Relaxed structures: Pna21 BiInO3(100) on Pnma Sb2Se3(100)

2 cells of BiInO3(100) on 2 of Sb2Se3(100), with [001] along [010]; the film is strained by +3.5% and −4.1% in the plane and +0.3% along its normal. The learned potential PET-MAD placed the film on the substrate, for up to three pairs of terminations. DFT then relaxed up to 6 Å on each side of the interface, with the rest of the substrate held and the rest of the film rigid, and the same atoms of each slab alone.

The interface (28 Bi, 28 In, 84 O, 32 Sb and 48 Se atoms), relaxed in r2SCAN+rVV10:
220
Lattice="7.983 0 0 0 11.6356 0 0 0 57.6" pbc="T T F"
Se 0.994 2.22 6.519
Se 4.985 2.22 6.519
Se 2.988 5.281 7.336
Se 6.979 5.281 7.336
Sb 2.986 0.526 7.391
Sb 6.977 0.526 7.391
Se 0.997 10.084 8.515
Se 4.989 10.084 8.515
Sb 0.992 4.043 8.581
Sb 4.984 4.043 8.581
Sb 2.988 7.879 9.498
Sb 6.979 7.879 9.498
Se 2.992 1.492 9.769
Se 6.983 1.492 9.769
Se 0.994 6.416 10.6
Se 4.985 6.416 10.6
Sb 0.993 11.212 10.844
Sb 4.984 11.212 10.844
Se 2.994 9.385 11.668
Se 6.985 9.385 11.668
Se 0.998 3.567 12.623
Se 4.989 3.567 12.623
Sb 2.994 5.378 13.402
Sb 6.985 5.378 13.402
Se 2.994 0.633 13.614
Se 6.985 0.633 13.614
Se 0.998 7.304 14.504
Se 4.989 7.304 14.504
Sb 0.998 1.996 14.784
Sb 4.989 1.996 14.784
Sb 2.994 9.64 15.504
Sb 6.985 9.64 15.504
Se 2.994 4.331 15.784
Se 6.985 4.331 15.784
Se 0.998 11.002 16.674
Se 4.989 11.002 16.674
Sb 0.998 6.258 16.886
Sb 4.989 6.258 16.886
Se 2.994 8.068 17.665
Se 6.985 8.068 17.665
Se 0.998 2.251 18.619
Se 4.989 2.251 18.619
Sb 2.994 0.44 19.399
Sb 6.985 0.44 19.399
Se 2.994 5.184 19.611
Se 6.985 5.184 19.611
Se 0.998 10.149 20.5
Se 4.989 10.149 20.5
Sb 0.998 3.822 20.781
Sb 4.989 3.822 20.781
Sb 2.994 7.814 21.5
Sb 6.985 7.814 21.5
Se 2.994 1.487 21.781
Se 6.985 1.487 21.781
Se 0.998 6.451 22.67
Se 4.989 6.451 22.67
Sb 0.998 11.196 22.882
Sb 4.989 11.196 22.882
Se 2.994 9.385 23.662
Se 6.985 9.385 23.662
Se 1.018 3.623 24.519
Se 5.052 3.598 24.597
Sb 3.136 5.546 25.424
Sb 6.939 5.608 25.463
Se 6.972 0.655 25.612
Se 3.048 0.658 25.662
Se 1.069 7.296 26.474
Se 5.017 7.232 26.552
Sb 1.131 2.311 26.682
Sb 5.043 2.225 26.796
Sb 6.975 10.222 27.33
Sb 3.025 10.136 27.443
Se 3.027 4.199 27.7
Se 7 4.314 27.776
Se 1.005 11.264 28.782
Sb 1.186 6.412 28.887
Se 5.018 11.07 28.882
Sb 5.356 6.034 29.3
Se 7.138 8.008 29.615
Se 2.957 8.114 29.683
O 6.377 5.245 30.945
O 6.885 11.054 31.209
O 3.276 5.071 31.307
O 3.207 10.955 31.357
Bi 1.151 10.2 31.631
Bi 1.333 4.134 31.731
O 5.021 2.033 31.757
O 5.048 7.731 32.014
In 3.092 7.021 32.24
In 7.011 6.972 32.24
In 3.206 1.127 32.322
In 6.958 1.22 32.255
O 1.061 0.659 32.368
Bi 5.129 4.117 32.435
O 0.998 6.143 32.382
Bi 5.357 9.898 32.36
O 7.354 3.206 33.025
O 2.509 3.063 33.224
O 7.284 8.948 33.167
O 2.305 8.69 33.426
O 6.459 0.137 34.023
O 6.47 5.898 34.004
O 3.236 6.078 34.221
O 3.241 0.311 34.282
O 5.001 9.251 34.805
Bi 1.177 1.216 34.889
O 5.01 3.349 34.854
Bi 1.258 7.048 34.856
In 3.056 4.125 35.149
In 7.042 4.097 35.11
In 3.03 9.933 35.089
In 7.038 9.928 35.131
O 1.025 4.758 35.439
O 1.009 10.705 35.432
Bi 5.202 1.191 35.533
Bi 5.245 7.068 35.462
O 7.249 2.153 36.146
O 7.227 8.013 36.159
O 2.442 2.341 36.373
O 2.442 8.159 36.373
O 6.433 5.251 36.91
O 6.433 11.069 36.91
O 3.227 5.059 37.15
O 3.227 10.877 37.15
Bi 1.244 4.138 37.823
Bi 1.244 9.955 37.823
O 5.003 1.923 37.855
O 5.003 7.741 37.855
In 3.049 1.2 38.142
In 7.038 1.217 38.138
In 3.049 7.018 38.142
In 7.038 7.035 38.138
O 1.015 0.496 38.419
O 1.015 6.314 38.419
Bi 5.236 4.111 38.456
Bi 5.236 9.929 38.456
O 7.212 3.172 39.129
O 7.212 8.99 39.129
O 2.442 2.986 39.372
O 2.442 8.804 39.372
O 6.435 0.082 39.904
O 6.435 5.899 39.904
O 3.221 0.261 40.144
O 3.221 6.079 40.144
Bi 1.247 1.207 40.819
Bi 1.247 7.025 40.819
O 5.005 3.404 40.853
O 5.005 9.221 40.853
In 3.046 4.127 41.136
In 7.038 4.108 41.133
In 3.046 9.944 41.136
In 7.038 9.926 41.133
O 1.011 4.83 41.421
O 1.011 10.648 41.421
Bi 5.238 1.223 41.45
Bi 5.238 7.041 41.45
O 7.217 2.153 42.124
O 7.217 7.971 42.124
O 2.442 2.341 42.364
O 2.442 8.159 42.364
O 6.433 5.251 42.901
O 6.433 11.069 42.901
O 3.227 5.059 43.14
O 3.227 10.877 43.14
O 5.003 1.923 43.846
Bi 1.244 4.138 43.814
O 5.003 7.741 43.846
Bi 1.244 9.955 43.814
In 3.049 1.2 44.132
In 7.038 1.217 44.129
In 3.049 7.018 44.132
In 7.038 7.035 44.129
O 1.015 0.496 44.409
Bi 5.236 4.111 44.446
O 1.015 6.314 44.409
Bi 5.236 9.929 44.446
O 7.212 3.172 45.119
O 7.212 8.99 45.119
O 2.442 2.986 45.362
O 2.442 8.804 45.362
O 6.435 0.082 45.895
O 6.435 5.899 45.895
O 3.261 0.248 46.111
O 3.261 6.066 46.111
Bi 1.2 1.22 46.743
Bi 1.2 7.037 46.743
O 4.998 3.414 46.855
O 4.998 9.232 46.855
In 7.032 4.13 47.177
In 3.023 4.156 47.15
In 7.032 9.948 47.177
In 3.023 9.974 47.15
Bi 5.17 1.222 47.394
Bi 5.17 7.04 47.394
O 1 4.88 47.453
O 1 10.697 47.453
O 7.25 2.106 47.981
O 7.25 7.924 47.981
O 2.44 2.324 48.233
O 2.44 8.142 48.233
O 6.373 5.201 49.027
O 6.373 11.019 49.027
O 3.319 5.112 49.184
O 3.319 10.93 49.184
O 5.045 1.893 49.815
O 5.045 7.711 49.815
In 7.198 1.227 49.938
In 7.198 7.045 49.938
In 2.966 1.262 50.011
Bi 1.341 4.091 49.965
In 2.966 7.079 50.011
Bi 1.341 9.909 49.965
O 1.062 0.403 50.521
O 1.062 6.221 50.521
Bi 5.242 3.91 50.574
Bi 5.242 9.727 50.574
O 7.203 3.047 50.945
O 7.203 8.865 50.945
O 2.874 3.045 51.092
O 2.874 8.863 51.092

The strained slab of Pna21 BiInO3(100) alone (28 Bi, 28 In and 84 O atoms), relaxed in r2SCAN+rVV10:
140
Lattice="7.983 0 0 0 11.6356 0 0 0 33.6" pbc="T T F"
O 6.86 5.178 6.833
O 6.86 10.995 6.833
O 3.206 5.199 6.973
O 3.205 11.017 6.974
O 5.059 2.001 7.412
Bi 1.268 4.326 7.369
O 5.058 7.819 7.412
Bi 1.268 10.143 7.369
In 6.957 1.141 7.925
In 6.956 6.959 7.925
In 3.205 1.191 7.997
Bi 5.346 4.13 7.966
In 3.204 7.008 7.996
Bi 5.346 9.948 7.966
O 1.051 0.516 8.121
O 1.05 6.335 8.122
O 7.296 3.106 8.769
O 7.295 8.924 8.769
O 2.387 3.03 8.919
O 2.388 8.848 8.919
O 6.437 0.088 9.702
O 6.437 5.906 9.702
O 3.249 0.313 9.945
O 3.249 6.131 9.945
Bi 1.186 1.2 10.549
O 4.995 3.362 10.485
Bi 1.186 7.018 10.549
O 4.994 9.179 10.485
In 3.047 4.112 10.761
In 7.018 4.083 10.787
In 3.047 9.93 10.761
In 7.018 9.901 10.787
O 1.01 4.827 11.077
O 1.01 10.645 11.077
Bi 5.199 1.212 11.188
Bi 5.199 7.03 11.188
O 7.244 2.168 11.824
O 7.244 7.986 11.824
O 2.443 2.338 12.038
O 2.443 8.156 12.038
O 6.434 5.248 12.575
O 6.434 11.066 12.575
O 3.228 5.056 12.815
O 3.228 10.874 12.815
O 5.005 1.921 13.52
Bi 1.246 4.135 13.489
O 5.005 7.739 13.52
Bi 1.246 9.953 13.489
In 3.05 1.197 13.807
In 7.04 1.214 13.803
In 3.05 7.015 13.807
In 7.04 7.032 13.803
O 1.016 0.494 14.084
Bi 5.237 4.109 14.121
O 1.016 6.311 14.084
Bi 5.237 9.927 14.121
O 7.213 3.17 14.794
O 7.213 8.988 14.794
O 2.443 2.984 15.037
O 2.443 8.802 15.037
O 6.436 0.079 15.57
O 6.436 5.897 15.57
O 3.222 0.259 15.809
O 3.222 6.077 15.809
Bi 1.248 1.205 16.485
O 5.006 3.401 16.519
Bi 1.248 7.022 16.485
O 5.006 9.219 16.519
In 3.047 4.124 16.802
In 7.04 4.106 16.799
In 3.047 9.942 16.802
In 7.04 9.924 16.799
Bi 5.239 1.221 17.115
O 1.012 4.828 17.087
Bi 5.239 7.039 17.115
O 1.012 10.646 17.087
O 7.218 2.151 17.79
O 7.218 7.969 17.79
O 2.443 2.338 18.029
O 2.443 8.156 18.029
O 6.434 5.248 18.566
O 6.434 11.066 18.566
O 3.228 5.056 18.806
O 3.228 10.874 18.806
O 5.005 1.921 19.511
Bi 1.246 4.135 19.48
O 5.005 7.739 19.511
Bi 1.246 9.953 19.48
In 3.05 1.197 19.798
In 7.04 1.214 19.794
In 3.05 7.015 19.798
In 7.04 7.032 19.794
O 1.016 0.494 20.075
Bi 5.237 4.109 20.112
O 1.016 6.311 20.075
Bi 5.237 9.927 20.112
O 7.213 3.17 20.785
O 7.213 8.988 20.785
O 2.443 2.984 21.028
O 2.443 8.802 21.028
O 6.436 0.079 21.561
O 6.436 5.897 21.561
O 3.262 0.246 21.777
O 3.262 6.064 21.777
Bi 1.201 1.217 22.408
Bi 1.201 7.035 22.408
O 4.999 3.412 22.521
O 4.999 9.229 22.521
In 7.033 4.128 22.842
In 3.025 4.153 22.815
In 7.033 9.946 22.842
In 3.025 9.971 22.815
Bi 5.172 1.22 23.059
O 1.001 4.877 23.118
Bi 5.172 7.037 23.059
O 1.001 10.695 23.118
O 7.251 2.104 23.647
O 7.251 7.921 23.647
O 2.441 2.322 23.898
O 2.441 8.14 23.898
O 6.375 5.198 24.693
O 6.375 11.016 24.693
O 3.321 5.11 24.85
O 3.321 10.928 24.85
O 5.046 1.891 25.48
O 5.046 7.709 25.48
In 7.199 1.224 25.604
Bi 1.342 4.089 25.63
In 7.199 7.042 25.604
Bi 1.342 9.907 25.63
In 2.968 1.259 25.676
In 2.968 7.077 25.676
O 1.063 0.4 26.186
Bi 5.244 3.907 26.239
O 1.063 6.218 26.186
Bi 5.244 9.725 26.239
O 7.205 3.045 26.61
O 7.205 8.862 26.61
O 2.876 3.043 26.757
O 2.876 8.861 26.757
